Relaxed structures from a DFT study of H2 adsorbed on Rh(111) precovered with 2.0 CH2CHCH2 per nm²

They can include metastable forms and reference structures, such as a clean host or a free molecule. Learned potentials proposed many of the starting structures, and made any amorphous part.

A slab (C6H12Rh64), relaxed in rev-vdW-DF2 with the first 32 atoms held:
82
Lattice="10.7803 0 0 -5.3901 9.336 0 0 0 22.5" pbc="T T F"
Rh 0 1.556 6
Rh 2.695 1.556 6
Rh 5.39 1.556 6
Rh 8.085 1.556 6
Rh -1.347 3.89 6
Rh 1.347 3.89 6
Rh 4.043 3.89 6
Rh 6.738 3.89 6
Rh -2.695 6.224 6
Rh 0 6.224 6
Rh 2.695 6.224 6
Rh 5.39 6.224 6
Rh -4.043 8.558 6
Rh -1.348 8.558 6
Rh 1.348 8.558 6
Rh 4.043 8.558 6
Rh 1.347 0.778 8.2
Rh 4.043 0.778 8.2
Rh 6.738 0.778 8.2
Rh 9.433 0.778 8.2
Rh 0 3.112 8.2
Rh 2.695 3.112 8.2
Rh 5.39 3.112 8.2
Rh 8.085 3.112 8.2
Rh -1.347 5.446 8.2
Rh 1.347 5.446 8.2
Rh 4.043 5.446 8.2
Rh 6.738 5.446 8.2
Rh -2.695 7.78 8.2
Rh 0 7.78 8.2
Rh 2.695 7.78 8.2
Rh 5.39 7.78 8.2
Rh 2.68 0.019 10.375
Rh 5.392 0.009 10.356
Rh 8.085 0.015 10.398
Rh 10.766 0.006 10.37
Rh 1.338 2.338 10.39
Rh 4.033 2.336 10.362
Rh 6.736 2.342 10.387
Rh 9.424 2.333 10.364
Rh 0.002 4.652 10.396
Rh 2.686 4.668 10.373
Rh 5.389 4.657 10.395
Rh 8.075 4.662 10.372
Rh -1.355 6.999 10.358
Rh 1.346 7.008 10.353
Rh 4.035 7.008 10.376
Rh 6.729 7.008 10.352
Rh 5.354 1.541 12.51
Rh -0.028 1.553 12.509
Rh -1.357 3.915 12.511
Rh 4.033 3.912 12.51
Rh -0.017 6.248 12.522
Rh 2.666 6.235 12.513
Rh 5.391 6.231 12.517
Rh -2.708 6.251 12.515
Rh -4.037 8.556 12.516
Rh -1.358 8.557 12.521
Rh 1.307 8.557 12.522
Rh 2.677 1.548 12.629
Rh 8.054 1.57 12.624
Rh 1.324 3.904 12.721
Rh 6.712 3.909 12.719
Rh 4.032 8.546 12.667
H 3.591 8.327 14.249
H 4.499 8.677 14.253
C 2.508 1.887 14.704
C 7.888 1.92 14.7
C 2.274 3.325 14.711
C 7.65 3.356 14.708
C 0.991 3.933 14.827
C 6.365 3.96 14.823
H -2.256 4.006 14.869
H 3.15 3.972 14.869
H 1.668 1.279 15.067
H 7.049 1.31 15.066
H 3.47 1.569 15.127
H 8.851 1.612 15.128
H 0.146 3.294 15.106
H 5.522 3.319 15.103
H 0.925 4.964 15.185
H 6.297 4.992 15.177

A slab (C6H12Rh64), relaxed in rev-vdW-DF2 with the first 32 atoms held:
82
Lattice="10.7803 0 0 -5.3901 9.336 0 0 0 22.5" pbc="T T F"
Rh 0 1.556 6
Rh 2.695 1.556 6
Rh 5.39 1.556 6
Rh 8.085 1.556 6
Rh -1.347 3.89 6
Rh 1.347 3.89 6
Rh 4.043 3.89 6
Rh 6.738 3.89 6
Rh -2.695 6.224 6
Rh 0 6.224 6
Rh 2.695 6.224 6
Rh 5.39 6.224 6
Rh -4.043 8.558 6
Rh -1.348 8.558 6
Rh 1.348 8.558 6
Rh 4.043 8.558 6
Rh 1.347 0.778 8.2
Rh 4.043 0.778 8.2
Rh 6.738 0.778 8.2
Rh 9.433 0.778 8.2
Rh 0 3.112 8.2
Rh 2.695 3.112 8.2
Rh 5.39 3.112 8.2
Rh 8.085 3.112 8.2
Rh -1.347 5.446 8.2
Rh 1.347 5.446 8.2
Rh 4.043 5.446 8.2
Rh 6.738 5.446 8.2
Rh -2.695 7.78 8.2
Rh 0 7.78 8.2
Rh 2.695 7.78 8.2
Rh 5.39 7.78 8.2
Rh 8.075 0.006 10.407
Rh 10.767 0 10.375
Rh 1.33 2.33 10.364
Rh 4.043 2.333 10.351
Rh 6.74 2.338 10.385
Rh 9.418 2.333 10.366
Rh -0.02 4.681 10.379
Rh 2.691 4.679 10.36
Rh 5.4 4.665 10.388
Rh 8.075 4.668 10.367
Rh -4.045 7.006 10.351
Rh -1.347 7.008 10.384
Rh 1.336 7.008 10.366
Rh 4.032 7.011 10.377
Rh -2.688 9.324 10.392
Rh -0.002 9.334 10.369
Rh 0.004 1.574 12.525
Rh 2.674 1.58 12.52
Rh 5.341 1.573 12.501
Rh -1.341 3.906 12.507
Rh 1.339 3.893 12.521
Rh 4.009 3.894 12.519
Rh -2.739 6.237 12.502
Rh 2.679 6.206 12.524
Rh 5.377 6.228 12.515
Rh -4.056 8.564 12.525
Rh 1.33 8.574 12.514
Rh 8.057 1.57 12.629
Rh -0.018 6.213 12.633
Rh 6.712 3.908 12.716
Rh -1.371 8.573 12.717
Rh 4.033 8.553 12.663
H 3.63 8.301 14.245
H 4.526 8.718 14.232
C 7.855 1.901 14.703
C 7.658 3.343 14.706
C -0.215 6.537 14.707
C -0.401 7.98 14.705
C 6.398 3.993 14.826
C -1.657 8.64 14.828
H 0.506 8.587 14.849
H -2.219 3.953 14.855
H 6.993 1.324 15.068
H 8.804 1.569 15.141
H 5.525 3.395 15.108
H -1.08 5.967 15.071
H 0.733 6.189 15.136
H -2.531 8.045 15.117
H 3.713 0.341 15.174
H 6.369 5.031 15.167

A slab (C6H12Rh64), relaxed in rev-vdW-DF2 with the first 32 atoms held:
82
Lattice="10.7803 0 0 -5.3901 9.336 0 0 0 22.5" pbc="T T F"
Rh 0 1.556 6
Rh 2.695 1.556 6
Rh 5.39 1.556 6
Rh 8.085 1.556 6
Rh -1.347 3.89 6
Rh 1.347 3.89 6
Rh 4.043 3.89 6
Rh 6.738 3.89 6
Rh -2.695 6.224 6
Rh 0 6.224 6
Rh 2.695 6.224 6
Rh 5.39 6.224 6
Rh -4.043 8.558 6
Rh -1.348 8.558 6
Rh 1.348 8.558 6
Rh 4.043 8.558 6
Rh 1.347 0.778 8.2
Rh 4.043 0.778 8.2
Rh 6.738 0.778 8.2
Rh 9.433 0.778 8.2
Rh 0 3.112 8.2
Rh 2.695 3.112 8.2
Rh 5.39 3.112 8.2
Rh 8.085 3.112 8.2
Rh -1.347 5.446 8.2
Rh 1.347 5.446 8.2
Rh 4.043 5.446 8.2
Rh 6.738 5.446 8.2
Rh -2.695 7.78 8.2
Rh 0 7.78 8.2
Rh 2.695 7.78 8.2
Rh 5.39 7.78 8.2
Rh 2.682 0 10.362
Rh 5.396 0.001 10.352
Rh 8.085 0.01 10.397
Rh 10.765 0.006 10.369
Rh 1.328 2.349 10.378
Rh 4.039 2.34 10.353
Rh 6.742 2.342 10.385
Rh 9.421 2.335 10.365
Rh -0.009 4.672 10.391
Rh 2.684 4.672 10.368
Rh 5.393 4.664 10.389
Rh 8.076 4.664 10.37
Rh -1.336 6.986 10.388
Rh 1.339 7.003 10.368
Rh 4.025 7.005 10.386
Rh 6.732 7.003 10.357
Rh 5.342 1.549 12.507
Rh -0.003 1.564 12.516
Rh 2.683 1.559 12.521
Rh -1.369 3.901 12.501
Rh 4.017 3.884 12.518
Rh -2.726 6.247 12.513
Rh 2.699 6.23 12.517
Rh 5.384 6.229 12.517
Rh -4.033 8.568 12.528
Rh -1.371 8.577 12.519
Rh 1.305 8.58 12.511
Rh 8.052 1.567 12.631
Rh 1.325 3.874 12.631
Rh 6.706 3.908 12.72
Rh -0.02 6.247 12.708
Rh 4.038 8.557 12.665
H 4.603 8.712 14.212
H 3.671 8.398 14.267
C 7.835 1.9 14.705
C 7.601 3.337 14.72
C 1.13 4.171 14.71
C 1.004 5.617 14.696
C 6.324 3.956 14.822
H 1.941 6.187 14.814
C -0.214 6.344 14.827
H 8.481 3.97 14.896
H 6.988 1.29 15.051
H 8.79 1.589 15.146
H 5.461 3.331 15.077
H 0.248 3.624 15.07
H 2.067 3.787 15.133
H 6.264 4.989 15.176
H -1.109 5.808 15.158
H -0.166 7.385 15.158

A slab (C6H12Rh64), relaxed in rev-vdW-DF2 with the first 32 atoms held:
82
Lattice="10.7803 0 0 -5.3901 9.336 0 0 0 22.5" pbc="T T F"
Rh 0 1.556 6
Rh 2.695 1.556 6
Rh 5.39 1.556 6
Rh 8.085 1.556 6
Rh -1.347 3.89 6
Rh 1.347 3.89 6
Rh 4.043 3.89 6
Rh 6.738 3.89 6
Rh -2.695 6.224 6
Rh 0 6.224 6
Rh 2.695 6.224 6
Rh 5.39 6.224 6
Rh -4.043 8.558 6
Rh -1.348 8.558 6
Rh 1.348 8.558 6
Rh 4.043 8.558 6
Rh 1.347 0.778 8.2
Rh 4.043 0.778 8.2
Rh 6.738 0.778 8.2
Rh 9.433 0.778 8.2
Rh 0 3.112 8.2
Rh 2.695 3.112 8.2
Rh 5.39 3.112 8.2
Rh 8.085 3.112 8.2
Rh -1.347 5.446 8.2
Rh 1.347 5.446 8.2
Rh 4.043 5.446 8.2
Rh 6.738 5.446 8.2
Rh -2.695 7.78 8.2
Rh 0 7.78 8.2
Rh 2.695 7.78 8.2
Rh 5.39 7.78 8.2
Rh 2.688 0.01 10.388
Rh -1.341 2.325 10.365
Rh 1.356 2.334 10.371
Rh 4.02 2.323 10.394
Rh 6.725 2.334 10.358
Rh 0.003 4.672 10.353
Rh 2.69 4.684 10.374
Rh 5.378 4.673 10.361
Rh 8.076 4.677 10.357
Rh -4.053 7.022 10.379
Rh -1.351 7.013 10.354
Rh 1.352 7.013 10.387
Rh 4.03 7.006 10.367
Rh 0.007 9.33 10.389
Rh 2.687 9.331 10.373
Rh 5.385 9.329 10.379
Rh -0.037 1.593 12.522
Rh 5.397 1.581 12.522
Rh 8.072 1.588 12.514
Rh -1.367 3.902 12.525
Rh 1.327 3.914 12.511
Rh 4.043 3.906 12.522
Rh 6.731 3.901 12.526
Rh -2.704 6.219 12.52
Rh -0.039 6.212 12.51
Rh 5.388 6.225 12.523
Rh -1.346 8.54 12.515
Rh 4.048 8.579 12.517
Rh 2.683 6.214 12.629
Rh -4.042 8.55 12.629
Rh 2.694 1.571 12.702
Rh 1.334 8.578 12.712
C 1.711 0.995 14.7
C 2.492 6.533 14.706
C 2.309 7.976 14.705
C -3.878 8.89 14.705
H 0.812 1.618 14.84
C 2.974 1.639 14.82
C 1.054 8.639 14.826
H 3.214 8.588 14.849
H 3.839 1.034 15.112
H 1.625 5.957 15.057
H 3.44 6.185 15.134
H 0.182 8.043 15.117
H -3.026 8.301 15.071
H -4.833 8.555 15.128
H 6.436 0.339 15.177
H 3.006 2.677 15.161
H 6.08 5.721 15.557
H 5.97 5.875 16.288

A slab (C6H12Rh64), relaxed in rev-vdW-DF2 with the first 32 atoms held:
82
Lattice="10.7803 0 0 -5.3901 9.336 0 0 0 22.5" pbc="T T F"
Rh 0 1.556 6
Rh 2.695 1.556 6
Rh 5.39 1.556 6
Rh 8.085 1.556 6
Rh -1.347 3.89 6
Rh 1.347 3.89 6
Rh 4.043 3.89 6
Rh 6.738 3.89 6
Rh -2.695 6.224 6
Rh 0 6.224 6
Rh 2.695 6.224 6
Rh 5.39 6.224 6
Rh -4.043 8.558 6
Rh -1.348 8.558 6
Rh 1.348 8.558 6
Rh 4.043 8.558 6
Rh 1.347 0.778 8.2
Rh 4.043 0.778 8.2
Rh 6.738 0.778 8.2
Rh 9.433 0.778 8.2
Rh 0 3.112 8.2
Rh 2.695 3.112 8.2
Rh 5.39 3.112 8.2
Rh 8.085 3.112 8.2
Rh -1.347 5.446 8.2
Rh 1.347 5.446 8.2
Rh 4.043 5.446 8.2
Rh 6.738 5.446 8.2
Rh -2.695 7.78 8.2
Rh 0 7.78 8.2
Rh 2.695 7.78 8.2
Rh 5.39 7.78 8.2
Rh 2.688 0.009 10.388
Rh -1.34 2.325 10.365
Rh 1.355 2.334 10.371
Rh 4.019 2.323 10.395
Rh 6.725 2.334 10.358
Rh 0.003 4.672 10.353
Rh 2.69 4.683 10.374
Rh 5.379 4.673 10.361
Rh 8.076 4.677 10.357
Rh -4.053 7.022 10.379
Rh -1.351 7.013 10.354
Rh 1.352 7.013 10.387
Rh 4.03 7.006 10.367
Rh 0.007 9.33 10.388
Rh 2.687 9.331 10.372
Rh 5.385 9.329 10.379
Rh -0.037 1.593 12.523
Rh 5.396 1.581 12.522
Rh 8.072 1.589 12.514
Rh -1.367 3.902 12.525
Rh 1.327 3.914 12.511
Rh 4.043 3.906 12.522
Rh 6.731 3.901 12.526
Rh -2.704 6.218 12.52
Rh -0.039 6.212 12.509
Rh 5.388 6.225 12.523
Rh -1.345 8.541 12.514
Rh 4.048 8.578 12.517
Rh 2.683 6.214 12.629
Rh -4.041 8.548 12.629
Rh 2.694 1.571 12.701
Rh 1.335 8.578 12.712
C 1.699 0.983 14.7
C 2.5 6.541 14.706
C 2.315 7.984 14.703
C -3.879 8.877 14.706
H 0.795 1.6 14.835
C 2.957 1.636 14.821
C 1.059 8.645 14.827
H 3.218 8.598 14.844
H 3.825 1.037 15.116
H 1.637 5.963 15.064
H 3.453 6.197 15.129
H 0.188 8.049 15.122
H -3.022 8.295 15.072
H -4.833 8.535 15.128
H 6.44 0.346 15.174
H 2.98 2.675 15.162
H -1.535 5.977 15.572
H -1.487 6.153 16.305

A slab (C6H12Rh64), relaxed in rev-vdW-DF2 with the first 32 atoms held:
82
Lattice="10.7803 0 0 -5.3901 9.336 0 0 0 25" pbc="T T F"
Rh 0 1.556 6
Rh 2.695 1.556 6
Rh 5.39 1.556 6
Rh 8.085 1.556 6
Rh -1.347 3.89 6
Rh 1.347 3.89 6
Rh 4.043 3.89 6
Rh 6.738 3.89 6
Rh -2.695 6.224 6
Rh 0 6.224 6
Rh 2.695 6.224 6
Rh 5.39 6.224 6
Rh -4.043 8.558 6
Rh -1.348 8.558 6
Rh 1.348 8.558 6
Rh 4.043 8.558 6
Rh 1.347 0.778 8.2
Rh 4.043 0.778 8.2
Rh 6.738 0.778 8.2
Rh 9.433 0.778 8.2
Rh 0 3.112 8.2
Rh 2.695 3.112 8.2
Rh 5.39 3.112 8.2
Rh 8.085 3.112 8.2
Rh -1.347 5.446 8.2
Rh 1.347 5.446 8.2
Rh 4.043 5.446 8.2
Rh 6.738 5.446 8.2
Rh -2.695 7.78 8.2
Rh 0 7.78 8.2
Rh 2.695 7.78 8.2
Rh 5.39 7.78 8.2
Rh 2.687 0.011 10.392
Rh -1.341 2.324 10.362
Rh 1.355 2.334 10.371
Rh 4.019 2.323 10.396
Rh 6.724 2.335 10.357
Rh 0.003 4.675 10.351
Rh 2.69 4.683 10.376
Rh 5.377 4.674 10.36
Rh 8.075 4.679 10.355
Rh -4.053 7.022 10.38
Rh -1.351 7.017 10.354
Rh 1.352 7.014 10.391
Rh 4.029 7.008 10.37
Rh 0.005 9.332 10.39
Rh 2.689 9.33 10.375
Rh 5.387 9.329 10.381
Rh -0.04 1.598 12.52
Rh 5.393 1.583 12.524
Rh 8.07 1.591 12.512
Rh -1.369 3.904 12.522
Rh 1.323 3.919 12.51
Rh 4.041 3.909 12.525
Rh 6.729 3.903 12.524
Rh -2.707 6.221 12.52
Rh -0.043 6.213 12.51
Rh 5.384 6.226 12.521
Rh -1.346 8.539 12.522
Rh 4.049 8.581 12.524
Rh 2.679 6.217 12.636
Rh -4.04 8.552 12.635
Rh 2.688 1.577 12.708
Rh 1.332 8.585 12.718
C 1.71 1.01 14.71
C 2.49 6.553 14.711
C 2.307 7.995 14.711
C -3.86 8.903 14.709
H 0.805 1.621 14.849
C 2.964 1.67 14.827
H 3.212 8.607 14.85
C 1.054 8.658 14.833
H 3.836 1.079 15.125
H 1.624 5.978 15.067
H 3.44 6.204 15.135
H 0.183 8.063 15.129
H -2.996 8.329 15.07
H -4.805 8.55 15.14
H 6.437 0.359 15.18
H 2.982 2.712 15.158
H 5.869 5.901 16.492
H 5.379 6.279 16.92

A slab (C6H12Rh64), relaxed in rev-vdW-DF2 with the first 32 atoms held:
82
Lattice="10.7803 0 0 -5.3901 9.336 0 0 0 25" pbc="T T F"
Rh 0 1.556 6
Rh 2.695 1.556 6
Rh 5.39 1.556 6
Rh 8.085 1.556 6
Rh -1.347 3.89 6
Rh 1.347 3.89 6
Rh 4.043 3.89 6
Rh 6.738 3.89 6
Rh -2.695 6.224 6
Rh 0 6.224 6
Rh 2.695 6.224 6
Rh 5.39 6.224 6
Rh -4.043 8.558 6
Rh -1.348 8.558 6
Rh 1.348 8.558 6
Rh 4.043 8.558 6
Rh 1.347 0.778 8.2
Rh 4.043 0.778 8.2
Rh 6.738 0.778 8.2
Rh 9.433 0.778 8.2
Rh 0 3.112 8.2
Rh 2.695 3.112 8.2
Rh 5.39 3.112 8.2
Rh 8.085 3.112 8.2
Rh -1.347 5.446 8.2
Rh 1.347 5.446 8.2
Rh 4.043 5.446 8.2
Rh 6.738 5.446 8.2
Rh -2.695 7.78 8.2
Rh 0 7.78 8.2
Rh 2.695 7.78 8.2
Rh 5.39 7.78 8.2
Rh -0.005 0.015 10.375
Rh 2.683 0.006 10.36
Rh 5.38 0.01 10.356
Rh 8.088 0.007 10.351
Rh -1.343 2.346 10.391
Rh 1.334 2.34 10.371
Rh 6.734 2.349 10.354
Rh 4.033 2.354 10.38
Rh -2.689 4.664 10.389
Rh -0.007 4.662 10.375
Rh 2.692 4.661 10.381
Rh 5.382 4.678 10.391
Rh -1.361 7.003 10.357
Rh 1.354 6.992 10.362
Rh 4.051 7.002 10.372
Rh 6.714 6.99 10.395
Rh 8.044 1.545 12.511
Rh 2.69 1.558 12.523
Rh 5.378 1.551 12.52
Rh 1.354 3.913 12.525
Rh 6.74 3.872 12.521
Rh -2.692 6.251 12.524
Rh -0.014 6.259 12.513
Rh 2.656 6.265 12.521
Rh -4.045 8.576 12.523
Rh -1.356 8.571 12.526
Rh 1.327 8.572 12.523
Rh 4.019 8.586 12.511
Rh -0.015 1.549 12.634
Rh 4.046 3.883 12.632
Rh -1.362 3.915 12.716
Rh 5.384 6.244 12.709
C -0.2 1.894 14.708
C -0.385 3.336 14.705
C 4.236 4.232 14.705
C 4.411 5.677 14.706
C -1.641 3.994 14.83
H 0.518 3.951 14.842
H 3.503 6.284 14.845
C 5.663 6.338 14.826
H 9.718 1.317 15.07
H 0.752 1.549 15.132
H 8.271 3.396 15.129
H 5.102 3.659 15.064
H 3.291 3.879 15.138
H 6.537 5.75 15.124
H -1.652 5.031 15.175
H 5.677 7.38 15.159
H -2.434 7.503 16.628
H -1.731 7.293 16.792

A slab (C6H10Rh64), relaxed in rev-vdW-DF2 with the first 32 atoms held:
80
Lattice="10.7803 0 0 -5.3901 9.336 0 0 0 22.5" pbc="T T F"
Rh 0 1.556 6
Rh 2.695 1.556 6
Rh 5.39 1.556 6
Rh 8.085 1.556 6
Rh -1.347 3.89 6
Rh 1.347 3.89 6
Rh 4.043 3.89 6
Rh 6.738 3.89 6
Rh -2.695 6.224 6
Rh 0 6.224 6
Rh 2.695 6.224 6
Rh 5.39 6.224 6
Rh -4.043 8.558 6
Rh -1.348 8.558 6
Rh 1.348 8.558 6
Rh 4.043 8.558 6
Rh 1.347 0.778 8.2
Rh 4.043 0.778 8.2
Rh 6.738 0.778 8.2
Rh 9.433 0.778 8.2
Rh 0 3.112 8.2
Rh 2.695 3.112 8.2
Rh 5.39 3.112 8.2
Rh 8.085 3.112 8.2
Rh -1.347 5.446 8.2
Rh 1.347 5.446 8.2
Rh 4.043 5.446 8.2
Rh 6.738 5.446 8.2
Rh -2.695 7.78 8.2
Rh 0 7.78 8.2
Rh 2.695 7.78 8.2
Rh 5.39 7.78 8.2
Rh -0.005 0.011 10.356
Rh 2.687 0.02 10.376
Rh 5.385 0.011 10.356
Rh 8.077 0.02 10.376
Rh 1.344 2.344 10.39
Rh 4.033 2.337 10.365
Rh 6.734 2.344 10.39
Rh 9.424 2.337 10.365
Rh 0.002 4.651 10.399
Rh 2.687 4.663 10.373
Rh 5.393 4.651 10.399
Rh 8.077 4.663 10.373
Rh -1.355 7 10.362
Rh 1.343 7.006 10.354
Rh 4.035 7 10.362
Rh 6.733 7.006 10.355
Rh -0.033 1.538 12.512
Rh 5.357 1.538 12.512
Rh -1.356 3.916 12.516
Rh 4.035 3.916 12.516
Rh -2.71 6.254 12.517
Rh -0.012 6.252 12.524
Rh 2.681 6.255 12.517
Rh 5.378 6.252 12.524
Rh -4.059 8.559 12.518
Rh -1.357 8.558 12.526
Rh 1.332 8.558 12.518
Rh 4.033 8.558 12.526
Rh 2.675 1.546 12.629
Rh 8.065 1.546 12.628
Rh 1.324 3.909 12.716
Rh 6.714 3.908 12.717
C 2.515 1.882 14.705
C 7.906 1.878 14.706
C 2.301 3.321 14.705
C 7.688 3.317 14.707
C 1.028 3.948 14.827
C 6.413 3.94 14.827
H -2.208 3.956 14.857
H 3.187 3.958 14.853
H 1.667 1.286 15.07
H 7.06 1.279 15.069
H 3.474 1.552 15.123
H 8.867 1.55 15.123
H 0.177 3.322 15.118
H 5.564 3.311 15.115
H 0.981 4.981 15.182
H 6.362 4.972 15.184
